Relaxed point defects in BeCd3Te4 (P63mc)

Each is one defect in a periodic cell, named by the atoms that it adds and removes. Nearby atoms may have rearranged, and its site needn't be the most stable one. Unless it was free, the lattice is the bulk crystal's, which may come from another functional.

One interstitial H atom (Be6Cd18HTe24, charge +1), loosely relaxed in r2SCAN+rVV10:
49
Lattice="4.4297 -7.6724 7.3259 -8.8593 0 7.3259 -4.4297 -7.6724 -7.3259" pbc="T T T"
Cd -6.659 -8.947 -3.644
Te -6.818 -9.097 -0.837
Te -2.075 -9.132 -0.832
Te -4.388 -4.939 -0.836
Cd -4.459 -10.379 0.026
Be -0.046 -10.268 -0.048
Cd -2.154 -6.451 0.007
Cd -11.013 -6.445 0
Cd -6.629 -6.423 0.048
Be -4.249 -2.634 -0.013
Cd -2.238 -14.066 0.054
Te -8.865 -10.21 2.405
Te 0.062 -10.228 2.397
Te -4.379 -2.541 2.416
Te -10.854 -6.265 2.813
Te -6.81 -6.262 2.837
Te -2 -6.231 2.811
Te -2.378 -13.928 2.855
Te -4.391 -10.411 2.854
Te 0.029 -2.756 2.852
Cd -2.108 -8.921 3.532
Be -4.392 -12.737 3.636
Cd -6.685 -8.964 3.602
Be -8.839 -5.11 3.646
Be 0.023 -5.089 3.643
Cd -6.518 -1.248 3.648
Cd -8.864 -12.682 3.697
Cd 0.037 -12.713 3.677
Cd -11.008 -8.94 3.685
Cd 2.179 -8.941 3.701
Cd -4.413 -5.038 3.666
Te -4.371 -12.845 6.094
Te -8.869 -5.165 6.087
Te -0.004 -5.218 6.098
Te -6.953 -9.027 6.418
Te -1.738 -8.996 6.391
Te -8.841 -12.609 6.505
Te 2.129 -9.079 6.506
Te -4.463 -4.916 6.477
Te -6.437 -1.437 6.458
H -2.955 -10.147 6.668
Be -4.416 -2.582 7.287
Cd -6.712 -6.371 7.379
Cd -2.228 -6.279 7.42
Cd -8.8 -2.69 7.37
Cd -5.045 -10.618 7.561
Te -4.39 -10.422 10.221
Te -6.815 -6.265 10.174
Te -2.007 -6.226 10.193

One interstitial H atom (Be6Cd18HTe24, atomic moments summing to 0.6 μB), loosely relaxed in r2SCAN+rVV10:
49
Lattice="4.4297 -7.6724 7.3259 -8.8593 0 7.3259 -4.4297 -7.6724 -7.3259" pbc="T T T"
Te -6.821 -9.105 -0.828
Te -2.051 -9.1 -0.814
Te -4.419 -4.932 -0.827
Be -0.041 -10.297 -0.052
Cd -11.05 -6.495 0.021
Cd -6.692 -6.401 0.019
Cd -2.164 -6.412 0.011
Be -4.25 -2.602 -0.035
Cd -4.437 -10.295 0.081
Te -8.863 -10.225 2.414
Te 0.043 -10.246 2.385
Te -4.411 -2.533 2.404
Te -2.393 -13.95 2.835
Te -10.878 -6.291 2.834
Te -6.821 -6.267 2.825
Te -2.007 -6.222 2.814
Te 0.02 -2.758 2.845
Te -4.411 -10.44 2.899
Cd -2.121 -8.933 3.541
Cd -6.697 -8.961 3.646
Be 0.031 -5.083 3.644
Cd -6.607 -1.304 3.625
Be -4.422 -12.802 3.653
Cd -8.855 -12.716 3.683
Cd 0.007 -12.72 3.686
Cd -11.013 -8.964 3.701
Cd 2.156 -8.966 3.712
Be -8.853 -5.12 3.655
Cd -4.427 -5.027 3.671
Cd -2.254 -1.292 3.686
Te -4.46 -12.912 6.086
Te -8.847 -5.196 6.095
Te 0.054 -5.083 6.092
Te -1.521 -8.865 6.286
Te -6.943 -9.108 6.442
Te -6.407 -1.483 6.444
Te -8.854 -12.64 6.495
Te 2.196 -9.111 6.522
Te -4.427 -4.969 6.492
H -3.231 -9.678 6.916
Cd 2.162 -6.418 7.348
Cd -2.12 -6.318 7.349
Be -4.403 -2.627 7.292
Cd -4.726 -10.476 7.421
Cd -6.692 -6.453 7.356
Cd -8.75 -2.714 7.364
Te -4.453 -10.468 10.213
Te -6.823 -6.287 10.162
Te -2.021 -6.275 10.151

One interstitial H atom (Be12Cd36HTe48, charge -1), relaxed in r2SCAN+rVV10:
97
Lattice="0 0 -14.6518 0 -15.3448 0 -13.289 -7.6724 0" pbc="T T T"
Cd -8.956 -17.987 -14.594
Cd -6.587 -14.065 -14.625
Cd -11.149 -14.009 -14.574
Cd -2.292 -14.011 -14.583
Cd -11.041 -6.381 -14.633
Cd -6.696 -6.354 -14.629
Cd -0.01 -2.628 -14.621
Be -12.112 -18.555 -14.23
H -11.002 -19.179 -13.707
Te -4.41 -17.883 -12.202
Te -8.857 -10.239 -12.205
Te -0.003 -10.21 -12.194
Te -8.821 -18.114 -11.771
Te -11.254 -13.998 -11.763
Te -6.445 -13.96 -11.801
Te -2.359 -13.933 -11.769
Te -13.274 -10.461 -11.799
Te -4.438 -10.467 -11.838
Te -10.876 -6.311 -11.8
Te -6.812 -6.291 -11.808
Te -2.028 -6.264 -11.835
Be -13.281 -12.806 -11.003
Be -4.414 -12.796 -11.003
Cd -8.854 -12.739 -10.953
Cd -6.676 -8.994 -10.965
Cd -2.216 -8.951 -11.003
Be -8.85 -5.127 -11.019
Cd -4.416 -5.043 -10.952
Cd -2.235 -1.294 -10.952
Cd -13.224 -20.342 -10.915
Cd -11.13 -16.726 -10.903
Cd -6.58 -16.649 -10.933
Cd -11.016 -8.983 -10.936
Te -8.851 -5.132 -8.56
Te -4.425 -12.797 -8.548
Te 0 -5.126 -8.549
Te -2.021 -9.068 -8.175
Te -13.278 -20.244 -8.098
Te -11.247 -16.74 -8.087
Te -6.446 -16.728 -8.119
Te -8.851 -12.572 -8.134
Te -10.885 -9.078 -8.122
Te -6.828 -9.07 -8.145
Te -4.422 -4.89 -8.135
Te -2.394 -1.391 -8.132
Cd -8.84 -17.986 -7.289
Be -4.423 -17.895 -7.32
Cd -11.119 -14.031 -7.281
Cd -6.588 -14.031 -7.269
Cd -2.262 -14.04 -7.275
Cd -4.416 -10.29 -7.302
Be -8.853 -10.234 -7.327
Be -0.003 -10.224 -7.307
Cd -11.01 -6.375 -7.288
Cd -6.684 -6.373 -7.297
Cd -2.167 -6.384 -7.3
Cd -0.003 -2.636 -7.274
Te -4.427 -17.885 -4.874
Te -8.861 -10.237 -4.88
Te -0.085 -10.176 -4.871
Te -8.848 -18.149 -4.481
Te -11.257 -13.96 -4.469
Te -6.462 -13.971 -4.454
Te -2.39 -13.95 -4.461
Te -4.433 -10.469 -4.491
Te -10.873 -6.288 -4.479
Te -6.803 -6.304 -4.482
Te -2.026 -6.277 -4.489
Te -0.001 -2.784 -4.461
Cd -13.262 -20.357 -3.65
Cd -11.131 -16.687 -3.685
Be -13.287 -12.801 -3.652
Be -4.429 -12.803 -3.655
Be -8.832 -5.147 -3.675
Cd -6.605 -16.67 -3.588
Cd -2.256 -16.642 -3.61
Cd -8.861 -12.732 -3.603
Cd -11.024 -8.982 -3.612
Cd -6.683 -9.004 -3.627
Cd -4.414 -5.044 -3.627
Cd -2.257 -8.933 -3.512
Te -4.445 -12.762 -1.21
Te -8.859 -5.133 -1.243
Te -0.038 -5.131 -1.206
Te -11.223 -16.65 -0.882
Te -6.477 -16.762 -0.78
Te -2.403 -16.711 -0.796
Te -8.86 -12.587 -0.791
Te -0.01 -12.64 -0.848
Te -10.883 -9.1 -0.803
Te -6.869 -9.054 -0.816
Te -2.004 -9.086 -0.764
Te -4.449 -4.86 -0.817
Be -4.433 -17.874 -0.008
Be -8.865 -10.249 -0.01
Cd -4.421 -10.197 -0.028
Cd -2.249 -6.431 -0.023
